Relaxed structures: β-Al0.25In0.25Ga1.5O3/β-Al1.5Ga0.5O3 on β-Al0.5Ga1.5O3(−201)

Each layer is strained to the substrate's lattice, and an alloy is one ordered cell. In a superlattice, the layers' middles were held while the interfaces relaxed.

A superlattice of the two layers (Al21Ga24In3O72), relaxed in r2SCAN:
120
Lattice="14.5983 0 0 0 3.007 0 5.8565 0 27.9405" pbc="T T T"
Al 9.738 0 0.026
Al 12.322 1.504 0.008
In 4.971 0 0.076
Al 2.162 1.504 0.079
O 12.934 0 1.002
O 10.668 1.504 0.976
O 3.069 0 1.123
O 8.316 0 1.251
O 0.793 1.504 1.317
O 5.726 1.504 1.281
Ga 14.539 0 1.916
Ga 7.438 1.504 1.864
Ga 10.893 1.504 2.824
Ga 3.323 0 2.975
O 10.051 0 3.43
O 2.493 1.504 3.596
O 7.366 1.504 3.713
O 12.499 1.504 3.688
O 4.952 0 3.811
O 14.813 0 3.77
In 8.441 0 4.814
Ga 13.087 0 4.766
Al 1.105 1.504 4.777
Ga 5.589 1.504 4.825
O 1.703 0 5.795
O 14.057 1.504 5.759
O 6.533 0 5.893
O 11.637 0 6.037
O 4.159 1.504 6.114
O 9.11 1.504 6.064
Ga 3.308 0 6.706
Ga 10.801 1.504 6.682
Ga 14.294 1.504 7.601
Ga 6.737 0 7.75
O 13.442 0 8.207
O 5.903 1.504 8.379
O 10.765 1.504 8.524
O 15.892 1.504 8.486
O 3.617 0 8.566
O 8.361 0 8.606
In 11.865 0 9.62
Ga 16.497 0 9.557
Al 4.518 1.504 9.596
Ga 8.995 1.504 9.621
O 5.126 0 10.573
O 2.853 1.504 10.604
O 9.957 0 10.681
O 15.037 0 10.819
O 7.578 1.504 10.906
O 12.539 1.504 10.879
Ga 6.721 0 11.481
Ga 14.234 1.504 11.507
Ga 10.182 0 12.533
Ga 2.934 1.504 12.481
O 16.646 0 13.093
O 9.327 1.504 13.135
O 6.995 0 13.343
O 4.6 1.504 13.262
O 11.84 0 13.359
O 14.318 1.504 13.362
Ga 5.271 0 14.302
Al 15.219 0 14.345
Ga 12.521 1.504 14.35
Al 7.936 1.504 14.355
O 8.623 0 15.301
O 6.267 1.504 15.332
O 15.879 1.504 15.287
O 13.56 0 15.376
O 3.795 0 15.538
O 11.008 1.504 15.596
Al 10.206 0 16.085
Ga 17.509 1.504 16.1
Al 13.635 0 17.179
Ga 6.341 1.504 17.194
O 12.819 1.504 17.679
O 5.427 0 17.756
O 10.376 0 17.891
O 8.022 1.504 17.944
O 15.222 0 17.982
O 17.607 1.504 17.968
Al 3.97 0 18.943
Al 8.714 0 18.869
Al 11.363 1.504 18.896
Al 15.919 1.504 18.917
O 12.064 0 19.826
O 16.902 0 19.926
O 4.657 1.504 19.875
O 9.672 1.504 19.853
O 7.252 0 20.056
O 14.466 1.504 20.118
Al 13.654 0 20.61
Ga 6.34 1.504 20.611
Al 17.037 0 21.724
Ga 9.753 1.504 21.723
O 16.225 1.504 22.216
O 8.841 0 22.278
O 13.789 0 22.408
O 18.627 0 22.508
O 6.421 1.504 22.481
O 11.436 1.504 22.459
Al 12.123 0 23.391
Al 14.769 1.504 23.388
Al 19.328 1.504 23.438
Al 7.364 0 23.453
O 13.097 1.504 24.329
O 15.46 0 24.357
O 8.045 1.504 24.377
O 5.697 0 24.452
O 10.668 0 24.6
O 17.864 1.504 24.638
Al 17.057 0 25.147
Ga 9.72 1.504 25.104
Ga 13.35 1.504 26.168
Al 5.806 0 26.258
O 12.48 0 26.722
O 19.606 1.504 26.763
O 17.235 0 26.945
O 9.663 1.504 26.96
O 14.959 1.504 27.011
O 7.354 0 27.079
